Relaxed structures from a DFT study of Ta at the Σ17 (530)[001] symmetric tilt grain boundary in bcc Mo

They can include metastable forms and reference structures, such as a clean host or a free molecule. Learned potentials proposed many of the starting structures, and made any amorphous part.

A periodic cell (Mo143Ta), relaxed in r2SCAN with the first 24 atoms held:
144
Lattice="9.4523 0 0 4.7262 9.186 0 0 0 26.3686" pbc="T T T"
Mo 3.284 4.9 0.523
Mo 6.435 4.9 0.523
Mo 9.585 4.9 0.523
Mo 4.811 7.105 0.649
Mo 7.962 7.105 0.649
Mo 11.112 7.105 0.649
Mo 2.116 0.154 1.606
Mo 5.267 0.154 1.606
Mo 8.418 0.154 1.606
Mo 3.649 2.293 1.946
Mo 6.8 2.293 1.946
Mo 9.951 2.293 1.946
Mo 6.012 6.886 24.422
Mo 9.163 6.886 24.422
Mo 12.314 6.886 24.422
Mo 4.479 4.747 24.763
Mo 7.63 4.747 24.763
Mo 10.781 4.747 24.763
Mo 2.448 2.512 25.72
Mo 5.598 2.512 25.72
Mo 8.749 2.512 25.72
Mo 0.921 0.307 25.845
Mo 4.072 0.307 25.845
Mo 7.223 0.307 25.845
Mo 5.048 4.444 2.581
Mo 8.199 4.444 2.58
Mo 11.35 4.444 2.58
Mo 3.483 6.638 3.038
Mo 6.634 6.639 3.04
Mo 9.785 6.639 3.04
Mo 5.148 8.756 3.643
Mo 8.299 8.757 3.644
Mo 11.449 8.757 3.643
Mo 1.994 1.772 4.174
Mo 5.145 1.772 4.174
Mo 8.296 1.773 4.173
Mo 3.544 3.917 4.697
Mo 6.695 3.917 4.697
Mo 9.846 3.917 4.697
Mo 5.116 6.079 5.235
Mo 8.267 6.078 5.234
Mo 11.417 6.079 5.233
Mo 6.703 8.231 5.789
Mo 9.853 8.232 5.789
Mo 13.004 8.232 5.786
Mo 3.554 1.211 6.313
Mo 6.704 1.21 6.313
Mo 9.856 1.208 6.31
Mo 1.97 3.371 6.865
Mo 5.122 3.371 6.867
Mo 8.271 3.371 6.867
Mo 3.549 5.535 7.391
Mo 6.7 5.534 7.392
Mo 9.849 5.535 7.389
Mo 5.134 7.689 7.947
Mo 8.285 7.689 7.944
Mo 11.433 7.687 7.948
Mo 1.98 0.666 8.482
Mo 5.13 0.667 8.481
Mo 8.28 0.663 8.48
Mo 3.529 2.808 9.01
Mo 6.68 2.811 9.01
Mo 9.83 2.804 8.993
Mo 5.103 5.013 9.535
Mo 8.253 5.014 9.537
Mo 11.409 5.009 9.531
Mo 6.765 7.135 10.138
Mo 9.93 7.135 10.135
Mo 13.068 7.129 10.141
Mo 0.472 0.139 10.596
Mo 3.629 0.127 10.605
Mo 6.775 0.132 10.598
Mo 1.867 2.288 11.236
Mo 5.013 2.299 11.233
Mo 8.157 2.277 11.235
Mo 3.403 4.437 11.578
Mo 6.553 4.445 11.58
Mo 9.728 4.383 11.552
Mo 5.439 6.691 12.531
Ta 8.617 6.621 12.611
Mo 11.756 6.678 12.56
Mo 6.953 8.905 12.67
Mo 10.123 8.918 12.67
Mo 13.267 8.874 12.659
Mo 7.714 4.232 13.716
Mo 4.591 4.297 13.709
Mo 10.877 4.31 13.704
Mo 3.069 2.096 13.839
Mo 9.38 2.077 13.834
Mo 6.209 2.084 13.858
Mo 5.759 9.033 14.8
Mo 8.907 9.039 14.796
Mo 12.066 9.04 14.796
Mo 4.226 6.894 15.138
Mo 10.533 6.907 15.147
Mo 7.361 6.901 15.161
Mo 2.816 4.747 15.767
Mo 5.966 4.744 15.778
Mo 9.116 4.757 15.756
Mo 7.539 2.548 16.242
Mo 4.387 2.554 16.229
Mo 10.687 2.557 16.222
Mo 2.723 0.434 16.839
Mo 5.876 0.432 16.837
Mo 9.026 0.429 16.838
Mo 5.882 7.414 17.367
Mo 9.03 7.418 17.369
Mo 12.182 7.416 17.364
Mo 4.331 5.268 17.89
Mo 7.485 5.267 17.891
Mo 10.632 5.269 17.884
Mo 2.759 3.109 18.424
Mo 5.911 3.106 18.428
Mo 9.062 3.109 18.422
Mo 1.176 0.954 18.978
Mo 4.327 0.954 18.979
Mo 7.477 0.951 18.98
Mo 4.324 7.973 19.505
Mo 7.476 7.973 19.505
Mo 10.627 7.973 19.504
Mo 5.909 5.812 20.059
Mo 9.06 5.813 20.058
Mo 12.21 5.812 20.057
Mo 4.332 3.646 20.583
Mo 7.483 3.646 20.583
Mo 10.634 3.647 20.582
Mo 2.748 1.493 21.136
Mo 5.899 1.492 21.137
Mo 9.05 1.493 21.136
Mo 5.901 8.516 21.673
Mo 9.052 8.516 21.673
Mo 12.203 8.515 21.673
Mo 4.357 6.37 22.197
Mo 7.507 6.369 22.196
Mo 10.658 6.369 22.196
Mo 2.786 4.169 22.724
Mo 5.937 4.168 22.725
Mo 9.088 4.169 22.725
Mo 1.121 2.047 23.332
Mo 4.271 2.047 23.332
Mo 7.423 2.047 23.331
Mo 7.414 9.038 23.788
Mo 10.565 9.037 23.788
Mo 13.716 9.038 23.788

A periodic cell (Mo143Ta), relaxed in r2SCAN with the first 24 atoms held:
144
Lattice="9.4523 0 0 4.7262 9.186 0 0 0 26.3686" pbc="T T T"
Mo 3.284 4.9 0.523
Mo 6.435 4.9 0.523
Mo 9.585 4.9 0.523
Mo 4.811 7.105 0.649
Mo 7.962 7.105 0.649
Mo 11.112 7.105 0.649
Mo 2.116 0.154 1.606
Mo 5.267 0.154 1.606
Mo 8.418 0.154 1.606
Mo 3.649 2.293 1.946
Mo 6.8 2.293 1.946
Mo 9.951 2.293 1.946
Mo 6.012 6.886 24.422
Mo 9.163 6.886 24.422
Mo 12.314 6.886 24.422
Mo 4.479 4.747 24.763
Mo 7.63 4.747 24.763
Mo 10.781 4.747 24.763
Mo 2.448 2.512 25.72
Mo 5.598 2.512 25.72
Mo 8.749 2.512 25.72
Mo 0.921 0.307 25.845
Mo 4.072 0.307 25.845
Mo 7.223 0.307 25.845
Mo 5.047 4.445 2.58
Mo 8.198 4.444 2.579
Mo 11.349 4.444 2.58
Mo 3.482 6.64 3.042
Mo 6.634 6.64 3.043
Mo 9.783 6.639 3.04
Mo 5.145 8.758 3.642
Mo 8.296 8.758 3.645
Mo 11.446 8.758 3.645
Mo 1.991 1.771 4.177
Mo 5.142 1.774 4.175
Mo 8.292 1.772 4.176
Mo 3.541 3.919 4.697
Mo 6.692 3.918 4.697
Mo 9.842 3.918 4.698
Mo 5.113 6.081 5.235
Mo 8.263 6.078 5.231
Mo 11.413 6.079 5.231
Mo 6.7 8.232 5.795
Mo 9.848 8.233 5.786
Mo 12.999 8.233 5.793
Mo 3.551 1.217 6.314
Mo 6.701 1.215 6.314
Mo 9.852 1.21 6.314
Mo 1.965 3.371 6.864
Mo 5.116 3.373 6.869
Mo 8.267 3.369 6.865
Mo 3.546 5.536 7.391
Mo 6.692 5.535 7.391
Mo 9.845 5.539 7.396
Mo 5.127 7.689 7.949
Mo 8.272 7.695 7.937
Mo 11.441 7.693 7.936
Mo 1.971 0.668 8.485
Mo 5.122 0.664 8.488
Mo 8.276 0.668 8.487
Mo 3.521 2.82 9.008
Mo 6.675 2.817 9.01
Mo 9.825 2.805 9.01
Mo 5.097 5.013 9.541
Mo 8.237 4.992 9.534
Mo 11.412 4.986 9.529
Mo 6.761 7.129 10.146
Mo 13.065 7.13 10.147
Ta 9.912 7.131 10.178
Mo 0.47 0.134 10.603
Mo 3.609 0.161 10.615
Mo 6.779 0.157 10.611
Mo 1.862 2.284 11.248
Mo 5.015 2.303 11.243
Mo 8.164 2.284 11.252
Mo 3.402 4.434 11.586
Mo 6.547 4.435 11.585
Mo 9.702 4.427 11.583
Mo 5.446 6.673 12.546
Mo 8.594 6.671 12.617
Mo 11.753 6.673 12.552
Mo 6.955 8.868 12.671
Mo 10.107 8.897 12.667
Mo 13.271 8.873 12.668
Mo 4.594 4.283 13.714
Mo 7.739 4.271 13.717
Mo 10.894 4.282 13.711
Mo 3.071 2.078 13.833
Mo 9.368 2.089 13.848
Mo 6.212 2.087 13.856
Mo 5.763 9.035 14.798
Mo 8.916 9.038 14.802
Mo 12.067 9.037 14.797
Mo 4.232 6.892 15.136
Mo 7.384 6.892 15.139
Mo 10.535 6.896 15.137
Mo 2.826 4.743 15.769
Mo 5.977 4.744 15.774
Mo 9.127 4.745 15.77
Mo 4.393 2.549 16.232
Mo 7.544 2.549 16.234
Mo 10.694 2.55 16.229
Mo 2.728 0.426 16.836
Mo 5.88 0.427 16.837
Mo 9.03 0.427 16.836
Mo 5.883 7.412 17.366
Mo 9.036 7.413 17.366
Mo 12.186 7.412 17.364
Mo 4.338 5.266 17.888
Mo 7.49 5.266 17.889
Mo 10.64 5.267 17.886
Mo 2.765 3.104 18.424
Mo 5.915 3.104 18.426
Mo 9.066 3.105 18.425
Mo 7.482 0.95 18.979
Mo 1.18 0.951 18.979
Mo 4.331 0.951 18.979
Mo 4.33 7.97 19.503
Mo 7.48 7.971 19.504
Mo 10.631 7.971 19.504
Mo 5.913 5.811 20.058
Mo 9.064 5.811 20.057
Mo 12.214 5.811 20.057
Mo 4.335 3.645 20.583
Mo 7.486 3.645 20.583
Mo 10.637 3.645 20.582
Mo 2.751 1.491 21.136
Mo 5.902 1.491 21.137
Mo 9.053 1.491 21.135
Mo 5.904 8.515 21.673
Mo 9.054 8.515 21.673
Mo 12.205 8.514 21.673
Mo 4.358 6.369 22.195
Mo 7.509 6.368 22.196
Mo 10.66 6.368 22.196
Mo 2.788 4.168 22.725
Mo 5.939 4.168 22.725
Mo 9.089 4.168 22.725
Mo 1.122 2.047 23.332
Mo 4.273 2.047 23.332
Mo 7.424 2.047 23.332
Mo 7.416 9.037 23.788
Mo 10.566 9.037 23.788
Mo 13.717 9.037 23.787

A periodic cell (Mo143Ta), relaxed in r2SCAN with the first 24 atoms held:
144
Lattice="9.4523 0 0 4.7262 9.186 0 0 0 26.3686" pbc="T T T"
Mo 3.284 4.9 0.523
Mo 6.435 4.9 0.523
Mo 9.585 4.9 0.523
Mo 4.811 7.105 0.649
Mo 7.962 7.105 0.649
Mo 11.112 7.105 0.649
Mo 2.116 0.154 1.606
Mo 5.267 0.154 1.606
Mo 8.418 0.154 1.606
Mo 3.649 2.293 1.946
Mo 6.8 2.293 1.946
Mo 9.951 2.293 1.946
Mo 6.012 6.886 24.422
Mo 9.163 6.886 24.422
Mo 12.314 6.886 24.422
Mo 4.479 4.747 24.763
Mo 7.63 4.747 24.763
Mo 10.781 4.747 24.763
Mo 2.448 2.512 25.72
Mo 5.598 2.512 25.72
Mo 8.749 2.512 25.72
Mo 0.921 0.307 25.845
Mo 4.072 0.307 25.845
Mo 7.223 0.307 25.845
Mo 5.047 4.443 2.579
Mo 8.198 4.443 2.58
Mo 11.349 4.444 2.58
Mo 3.48 6.639 3.038
Mo 6.631 6.639 3.036
Mo 9.782 6.639 3.038
Mo 5.145 8.756 3.643
Mo 8.296 8.756 3.642
Mo 11.446 8.757 3.643
Mo 1.991 1.772 4.174
Mo 5.141 1.773 4.177
Mo 8.293 1.773 4.176
Mo 3.54 3.917 4.699
Mo 6.692 3.918 4.695
Mo 9.843 3.917 4.698
Mo 5.112 6.074 5.23
Mo 8.264 6.076 5.233
Mo 11.414 6.077 5.233
Mo 6.699 8.231 5.786
Mo 9.849 8.231 5.786
Mo 13 8.231 5.785
Mo 3.548 1.209 6.309
Mo 6.699 1.212 6.313
Mo 9.85 1.21 6.309
Mo 1.963 3.371 6.868
Mo 5.112 3.37 6.875
Mo 8.266 3.37 6.872
Mo 3.539 5.537 7.392
Mo 6.691 5.532 7.39
Mo 9.842 5.536 7.393
Mo 5.125 7.681 7.93
Mo 8.277 7.684 7.94
Mo 11.427 7.686 7.944
Mo 1.972 0.67 8.481
Mo 5.123 0.666 8.478
Mo 8.268 0.666 8.476
Mo 3.525 2.816 9.004
Mo 6.672 2.811 9.014
Mo 9.811 2.813 9.006
Mo 5.092 5.01 9.541
Mo 8.243 5.007 9.543
Mo 11.394 5 9.548
Mo 6.76 7.12 10.128
Mo 9.911 7.139 10.132
Mo 13.061 7.138 10.129
Mo 0.45 0.096 10.565
Mo 3.623 0.125 10.585
Mo 6.768 0.14 10.593
Ta 1.839 2.266 11.307
Mo 5 2.291 11.253
Mo 8.155 2.291 11.256
Mo 6.541 4.435 11.585
Mo 3.406 4.469 11.598
Mo 9.686 4.469 11.602
Mo 5.413 6.675 12.518
Mo 8.562 6.68 12.53
Mo 11.708 6.7 12.511
Mo 6.985 8.843 12.658
Mo 10.121 8.879 12.659
Mo 13.282 8.884 12.661
Mo 4.6 4.279 13.727
Mo 7.741 4.288 13.718
Mo 10.903 4.295 13.719
Mo 3.059 2.105 13.913
Mo 6.196 2.095 13.864
Mo 9.337 2.113 13.885
Mo 5.761 9.048 14.782
Mo 8.914 9.034 14.791
Mo 12.063 9.037 14.784
Mo 4.234 6.896 15.127
Mo 7.384 6.895 15.137
Mo 10.534 6.896 15.133
Mo 5.976 4.749 15.782
Mo 2.827 4.753 15.787
Mo 9.126 4.754 15.781
Mo 4.392 2.551 16.242
Mo 7.544 2.551 16.234
Mo 10.695 2.556 16.239
Mo 2.728 0.429 16.834
Mo 5.88 0.428 16.834
Mo 9.032 0.428 16.829
Mo 5.882 7.42 17.359
Mo 9.034 7.419 17.365
Mo 12.185 7.42 17.362
Mo 4.338 5.271 17.891
Mo 7.49 5.271 17.891
Mo 10.64 5.272 17.891
Mo 2.765 3.106 18.43
Mo 5.917 3.106 18.429
Mo 9.067 3.106 18.428
Mo 1.18 0.952 18.978
Mo 4.331 0.951 18.98
Mo 7.482 0.952 18.978
Mo 4.329 7.973 19.502
Mo 7.48 7.973 19.503
Mo 10.631 7.973 19.503
Mo 5.913 5.815 20.058
Mo 9.063 5.814 20.058
Mo 12.214 5.815 20.058
Mo 4.336 3.647 20.585
Mo 7.486 3.647 20.584
Mo 10.637 3.647 20.584
Mo 2.751 1.492 21.137
Mo 5.902 1.492 21.137
Mo 9.053 1.492 21.137
Mo 5.903 8.516 21.673
Mo 9.054 8.516 21.673
Mo 12.205 8.517 21.673
Mo 4.358 6.37 22.195
Mo 7.508 6.37 22.195
Mo 10.66 6.37 22.196
Mo 2.788 4.169 22.725
Mo 5.938 4.169 22.725
Mo 9.089 4.169 22.725
Mo 1.121 2.047 23.332
Mo 4.272 2.047 23.333
Mo 7.423 2.048 23.332
Mo 7.415 9.037 23.788
Mo 10.566 9.038 23.789
Mo 13.717 9.038 23.788

A periodic cell (Mo143Ta), relaxed in r2SCAN with the first 24 atoms held:
144
Lattice="9.4523 0 0 4.7262 9.186 0 0 0 26.3686" pbc="T T T"
Mo 3.284 4.9 0.523
Mo 6.435 4.9 0.523
Mo 9.585 4.9 0.523
Mo 4.811 7.105 0.649
Mo 7.962 7.105 0.649
Mo 11.112 7.105 0.649
Mo 2.116 0.154 1.606
Mo 5.267 0.154 1.606
Mo 8.418 0.154 1.606
Mo 3.649 2.293 1.946
Mo 6.8 2.293 1.946
Mo 9.951 2.293 1.946
Mo 6.012 6.886 24.422
Mo 9.163 6.886 24.422
Mo 12.314 6.886 24.422
Mo 4.479 4.747 24.763
Mo 7.63 4.747 24.763
Mo 10.781 4.747 24.763
Mo 2.448 2.512 25.72
Mo 5.598 2.512 25.72
Mo 8.749 2.512 25.72
Mo 0.921 0.307 25.845
Mo 4.072 0.307 25.845
Mo 7.223 0.307 25.845
Mo 5.046 4.449 2.58
Mo 8.197 4.448 2.58
Mo 11.347 4.447 2.579
Mo 3.479 6.643 3.039
Mo 6.63 6.644 3.037
Mo 9.781 6.643 3.039
Mo 5.144 8.761 3.645
Mo 8.295 8.762 3.645
Mo 11.446 8.764 3.645
Mo 1.991 1.777 4.173
Mo 5.141 1.779 4.174
Mo 8.292 1.779 4.174
Mo 3.539 3.923 4.695
Mo 6.69 3.926 4.699
Mo 9.841 3.923 4.695
Mo 5.112 6.086 5.236
Mo 8.264 6.085 5.234
Mo 11.414 6.086 5.229
Mo 6.698 8.24 5.789
Mo 9.848 8.245 5.787
Mo 12.999 8.245 5.787
Mo 3.547 1.221 6.312
Mo 6.698 1.224 6.314
Mo 9.849 1.22 6.312
Mo 1.962 3.378 6.866
Mo 5.114 3.382 6.868
Mo 8.261 3.381 6.868
Mo 6.69 5.547 7.395
Mo 3.549 5.551 7.376
Mo 9.829 5.551 7.377
Mo 5.125 7.703 7.947
Mo 8.271 7.703 7.944
Mo 11.423 7.704 7.945
Mo 1.97 0.675 8.485
Mo 5.12 0.686 8.483
Mo 8.271 0.684 8.484
Mo 3.532 2.813 9.013
Mo 6.672 2.828 9.014
Mo 9.812 2.813 9.012
Mo 5.093 5.022 9.546
Mo 8.245 5.022 9.549
Ta 11.395 5.019 9.543
Mo 6.753 7.144 10.14
Mo 9.886 7.173 10.138
Mo 13.067 7.163 10.137
Mo 3.613 0.149 10.602
Mo 0.464 0.151 10.603
Mo 6.765 0.162 10.602
Mo 8.163 2.299 11.25
Mo 1.861 2.306 11.254
Mo 5.013 2.299 11.251
Mo 3.413 4.45 11.622
Mo 6.544 4.45 11.591
Mo 9.682 4.454 11.617
Mo 5.404 6.684 12.51
Mo 8.547 6.688 12.516
Mo 11.693 6.686 12.487
Mo 6.952 8.878 12.662
Mo 10.107 8.877 12.663
Mo 13.256 8.877 12.663
Mo 4.62 4.257 13.729
Mo 7.757 4.274 13.717
Mo 10.92 4.274 13.723
Mo 3.067 2.077 13.849
Mo 6.222 2.076 13.844
Mo 9.369 2.078 13.852
Mo 5.755 9.018 14.794
Mo 8.908 9.019 14.794
Mo 12.059 9.015 14.793
Mo 4.23 6.874 15.126
Mo 7.381 6.878 15.127
Mo 10.531 6.876 15.129
Mo 2.835 4.725 15.784
Mo 5.988 4.728 15.786
Mo 9.136 4.728 15.779
Mo 4.397 2.53 16.236
Mo 7.549 2.531 16.232
Mo 10.699 2.533 16.233
Mo 2.728 0.412 16.834
Mo 5.879 0.413 16.834
Mo 9.029 0.413 16.834
Mo 5.884 7.4 17.362
Mo 9.036 7.4 17.362
Mo 12.187 7.398 17.361
Mo 4.342 5.255 17.891
Mo 7.493 5.254 17.888
Mo 10.643 5.254 17.889
Mo 2.768 3.091 18.429
Mo 5.92 3.091 18.43
Mo 9.07 3.091 18.428
Mo 1.183 0.938 18.978
Mo 4.333 0.938 18.979
Mo 7.484 0.938 18.978
Mo 4.332 7.96 19.501
Mo 7.482 7.96 19.501
Mo 10.633 7.96 19.501
Mo 5.915 5.803 20.058
Mo 9.066 5.802 20.058
Mo 12.217 5.802 20.058
Mo 4.338 3.636 20.583
Mo 7.488 3.636 20.583
Mo 10.639 3.636 20.583
Mo 2.753 1.483 21.137
Mo 5.904 1.483 21.137
Mo 9.054 1.483 21.136
Mo 5.905 8.508 21.672
Mo 9.056 8.508 21.673
Mo 12.207 8.508 21.673
Mo 4.359 6.363 22.195
Mo 7.51 6.363 22.195
Mo 10.661 6.363 22.195
Mo 2.789 4.163 22.726
Mo 5.939 4.163 22.726
Mo 9.091 4.163 22.726
Mo 1.123 2.043 23.332
Mo 4.274 2.043 23.332
Mo 7.425 2.043 23.332
Mo 7.417 9.033 23.788
Mo 10.567 9.034 23.788
Mo 13.718 9.034 23.788

A periodic cell (Mo143Ta), relaxed in r2SCAN with the first 24 atoms held:
144
Lattice="9.4523 0 0 4.7262 9.186 0 0 0 26.3686" pbc="T T T"
Mo 3.284 4.9 0.523
Mo 6.435 4.9 0.523
Mo 9.585 4.9 0.523
Mo 4.811 7.105 0.649
Mo 7.962 7.105 0.649
Mo 11.112 7.105 0.649
Mo 2.116 0.154 1.606
Mo 5.267 0.154 1.606
Mo 8.418 0.154 1.606
Mo 3.649 2.293 1.946
Mo 6.8 2.293 1.946
Mo 9.951 2.293 1.946
Mo 6.012 6.886 24.422
Mo 9.163 6.886 24.422
Mo 12.314 6.886 24.422
Mo 4.479 4.747 24.763
Mo 7.63 4.747 24.763
Mo 10.781 4.747 24.763
Mo 2.448 2.512 25.72
Mo 5.598 2.512 25.72
Mo 8.749 2.512 25.72
Mo 0.921 0.307 25.845
Mo 4.072 0.307 25.845
Mo 7.223 0.307 25.845
Mo 5.047 4.446 2.578
Mo 8.198 4.446 2.579
Mo 11.348 4.447 2.579
Mo 3.482 6.642 3.039
Mo 6.633 6.641 3.039
Mo 9.783 6.642 3.039
Mo 5.146 8.76 3.643
Mo 8.296 8.761 3.644
Mo 11.448 8.761 3.645
Mo 1.993 1.777 4.175
Mo 5.145 1.777 4.173
Mo 8.295 1.776 4.174
Mo 3.542 3.921 4.697
Mo 6.693 3.921 4.698
Mo 9.844 3.923 4.698
Mo 5.114 6.083 5.232
Mo 8.265 6.084 5.232
Mo 11.416 6.084 5.232
Mo 6.7 8.236 5.785
Mo 9.851 8.239 5.789
Mo 13.002 8.236 5.786
Mo 3.55 1.216 6.314
Mo 6.701 1.217 6.315
Mo 9.851 1.217 6.309
Mo 1.968 3.383 6.866
Mo 5.118 3.378 6.869
Mo 8.269 3.382 6.867
Mo 3.543 5.542 7.389
Mo 6.694 5.542 7.39
Mo 9.845 5.545 7.392
Mo 5.13 7.695 7.947
Mo 8.282 7.696 7.944
Mo 11.429 7.697 7.944
Mo 1.988 0.68 8.466
Mo 5.125 0.674 8.485
Mo 8.27 0.677 8.47
Mo 3.531 2.823 9.007
Mo 6.676 2.821 9.009
Mo 9.83 2.825 9.008
Mo 5.098 5.014 9.54
Mo 8.247 5.022 9.539
Mo 11.399 5.026 9.537
Mo 6.771 7.127 10.135
Mo 9.911 7.142 10.142
Mo 13.048 7.124 10.139
Mo 3.617 0.148 10.606
Mo 6.768 0.147 10.604
Ta 0.465 0.153 10.611
Mo 1.89 2.33 11.24
Mo 5.021 2.294 11.246
Mo 8.16 2.311 11.241
Mo 3.401 4.438 11.585
Mo 6.548 4.44 11.587
Mo 9.7 4.451 11.582
Mo 5.428 6.685 12.529
Mo 8.577 6.676 12.529
Mo 11.729 6.672 12.542
Mo 6.983 8.875 12.688
Mo 10.112 8.876 12.663
Mo 13.23 8.867 12.698
Mo 4.604 4.289 13.712
Mo 7.75 4.284 13.714
Mo 10.899 4.281 13.711
Mo 3.077 2.086 13.839
Mo 6.224 2.085 13.844
Mo 9.385 2.077 13.796
Mo 5.756 9.026 14.8
Mo 8.913 9.026 14.796
Mo 12.052 9.023 14.809
Mo 4.231 6.883 15.142
Mo 7.381 6.882 15.14
Mo 10.529 6.882 15.139
Mo 2.828 4.736 15.773
Mo 5.979 4.735 15.775
Mo 9.13 4.731 15.772
Mo 4.392 2.543 16.228
Mo 7.544 2.54 16.227
Mo 10.694 2.54 16.225
Mo 2.724 0.42 16.834
Mo 5.871 0.422 16.843
Mo 9.027 0.419 16.836
Mo 5.882 7.405 17.366
Mo 9.031 7.403 17.364
Mo 12.183 7.404 17.366
Mo 4.337 5.259 17.889
Mo 7.489 5.258 17.889
Mo 10.639 5.258 17.888
Mo 2.764 3.097 18.424
Mo 5.914 3.099 18.427
Mo 9.066 3.097 18.425
Mo 1.179 0.944 18.978
Mo 4.329 0.944 18.977
Mo 7.481 0.945 18.978
Mo 4.327 7.965 19.503
Mo 7.478 7.965 19.503
Mo 10.629 7.964 19.505
Mo 5.912 5.806 20.058
Mo 9.062 5.806 20.058
Mo 12.213 5.805 20.058
Mo 4.334 3.64 20.583
Mo 7.485 3.64 20.583
Mo 10.636 3.64 20.582
Mo 2.749 1.487 21.136
Mo 5.9 1.487 21.136
Mo 9.051 1.487 21.136
Mo 5.903 8.511 21.673
Mo 9.054 8.511 21.672
Mo 12.204 8.511 21.672
Mo 4.357 6.365 22.195
Mo 7.508 6.365 22.195
Mo 10.659 6.365 22.196
Mo 2.787 4.165 22.726
Mo 5.938 4.165 22.725
Mo 9.089 4.165 22.725
Mo 1.122 2.045 23.331
Mo 4.273 2.044 23.332
Mo 7.424 2.045 23.332
Mo 7.415 9.035 23.788
Mo 10.566 9.035 23.788
Mo 13.717 9.035 23.788

A periodic cell (Mo143Ta), relaxed in r2SCAN with the first 24 atoms held:
144
Lattice="9.4523 0 0 4.7262 9.186 0 0 0 26.3686" pbc="T T T"
Mo 3.284 4.9 0.523
Mo 6.435 4.9 0.523
Mo 9.585 4.9 0.523
Mo 4.811 7.105 0.649
Mo 7.962 7.105 0.649
Mo 11.112 7.105 0.649
Mo 2.116 0.154 1.606
Mo 5.267 0.154 1.606
Mo 8.418 0.154 1.606
Mo 3.649 2.293 1.946
Mo 6.8 2.293 1.946
Mo 9.951 2.293 1.946
Mo 6.012 6.886 24.422
Mo 9.163 6.886 24.422
Mo 12.314 6.886 24.422
Mo 4.479 4.747 24.763
Mo 7.63 4.747 24.763
Mo 10.781 4.747 24.763
Mo 2.448 2.512 25.72
Mo 5.598 2.512 25.72
Mo 8.749 2.512 25.72
Mo 0.921 0.307 25.845
Mo 4.072 0.307 25.845
Mo 7.223 0.307 25.845
Mo 5.045 4.45 2.577
Mo 8.196 4.45 2.579
Mo 11.347 4.451 2.579
Mo 3.478 6.647 3.038
Mo 6.628 6.646 3.038
Mo 9.779 6.647 3.039
Mo 5.145 8.768 3.644
Mo 8.296 8.768 3.644
Mo 11.446 8.768 3.644
Mo 1.992 1.784 4.173
Mo 5.143 1.785 4.173
Mo 8.294 1.784 4.172
Mo 3.539 3.932 4.696
Mo 6.691 3.932 4.697
Mo 9.841 3.931 4.695
Mo 5.113 6.094 5.228
Mo 8.264 6.094 5.23
Mo 11.414 6.094 5.231
Mo 6.698 8.249 5.787
Mo 13 8.25 5.786
Mo 9.848 8.251 5.786
Mo 3.548 1.232 6.311
Mo 6.699 1.232 6.311
Mo 9.849 1.233 6.312
Mo 1.963 3.392 6.862
Mo 5.114 3.394 6.867
Mo 8.265 3.392 6.863
Mo 3.539 5.557 7.391
Mo 6.691 5.557 7.39
Mo 9.842 5.557 7.384
Mo 5.124 7.713 7.944
Mo 8.274 7.718 7.941
Mo 11.426 7.718 7.942
Mo 1.971 0.693 8.478
Mo 5.121 0.696 8.48
Mo 8.273 0.693 8.476
Mo 3.524 2.844 9.008
Mo 6.671 2.841 9.006
Mo 9.825 2.845 9.016
Mo 5.1 5.035 9.543
Mo 8.237 5.037 9.523
Mo 11.407 5.038 9.525
Mo 6.745 7.166 10.122
Mo 9.9 7.173 10.119
Mo 13.055 7.165 10.123
Mo 0.458 0.17 10.601
Mo 3.608 0.183 10.593
Mo 6.762 0.18 10.593
Mo 1.884 2.306 11.237
Mo 5.02 2.317 11.243
Mo 8.16 2.295 11.237
Mo 3.407 4.474 11.596
Mo 6.559 4.47 11.597
Ta 9.711 4.494 11.619
Mo 8.472 6.743 12.448
Mo 11.66 6.708 12.431
Mo 5.362 6.69 12.477
Mo 6.941 8.876 12.659
Mo 10.099 8.89 12.654
Mo 13.247 8.873 12.661
Mo 4.633 4.263 13.717
Mo 7.77 4.282 13.73
Mo 3.084 2.066 13.837
Mo 6.233 2.078 13.827
Mo 9.381 2.084 13.815
Mo 10.985 4.254 13.761
Mo 5.744 9.014 14.793
Mo 8.901 9.003 14.79
Mo 12.047 9.003 14.792
Mo 4.22 6.86 15.122
Mo 7.369 6.867 15.124
Mo 10.517 6.856 15.105
Mo 2.844 4.705 15.804
Mo 5.986 4.712 15.788
Mo 9.139 4.705 15.793
Mo 4.401 2.515 16.234
Mo 7.548 2.517 16.233
Mo 10.698 2.514 16.242
Mo 2.724 0.4 16.833
Mo 5.875 0.397 16.832
Mo 9.024 0.401 16.833
Mo 5.881 7.389 17.359
Mo 9.033 7.386 17.357
Mo 12.182 7.384 17.357
Mo 4.348 5.245 17.898
Mo 7.494 5.244 17.89
Mo 10.644 5.244 17.892
Mo 2.768 3.077 18.434
Mo 5.92 3.077 18.429
Mo 9.069 3.077 18.432
Mo 1.182 0.925 18.979
Mo 4.333 0.926 18.977
Mo 7.483 0.926 18.977
Mo 4.331 7.952 19.501
Mo 7.482 7.951 19.5
Mo 10.632 7.95 19.5
Mo 5.914 5.793 20.058
Mo 9.065 5.794 20.058
Mo 12.216 5.794 20.059
Mo 4.338 3.627 20.586
Mo 7.488 3.627 20.584
Mo 10.639 3.627 20.584
Mo 2.752 1.475 21.137
Mo 5.903 1.475 21.136
Mo 9.054 1.475 21.137
Mo 5.905 8.501 21.672
Mo 9.056 8.501 21.672
Mo 12.207 8.502 21.672
Mo 4.359 6.358 22.194
Mo 7.51 6.357 22.195
Mo 10.661 6.358 22.195
Mo 2.788 4.158 22.727
Mo 5.939 4.158 22.727
Mo 9.09 4.158 22.727
Mo 1.124 2.039 23.333
Mo 4.275 2.039 23.334
Mo 7.425 2.039 23.333
Mo 7.417 9.03 23.789
Mo 10.568 9.031 23.788
Mo 13.718 9.03 23.788
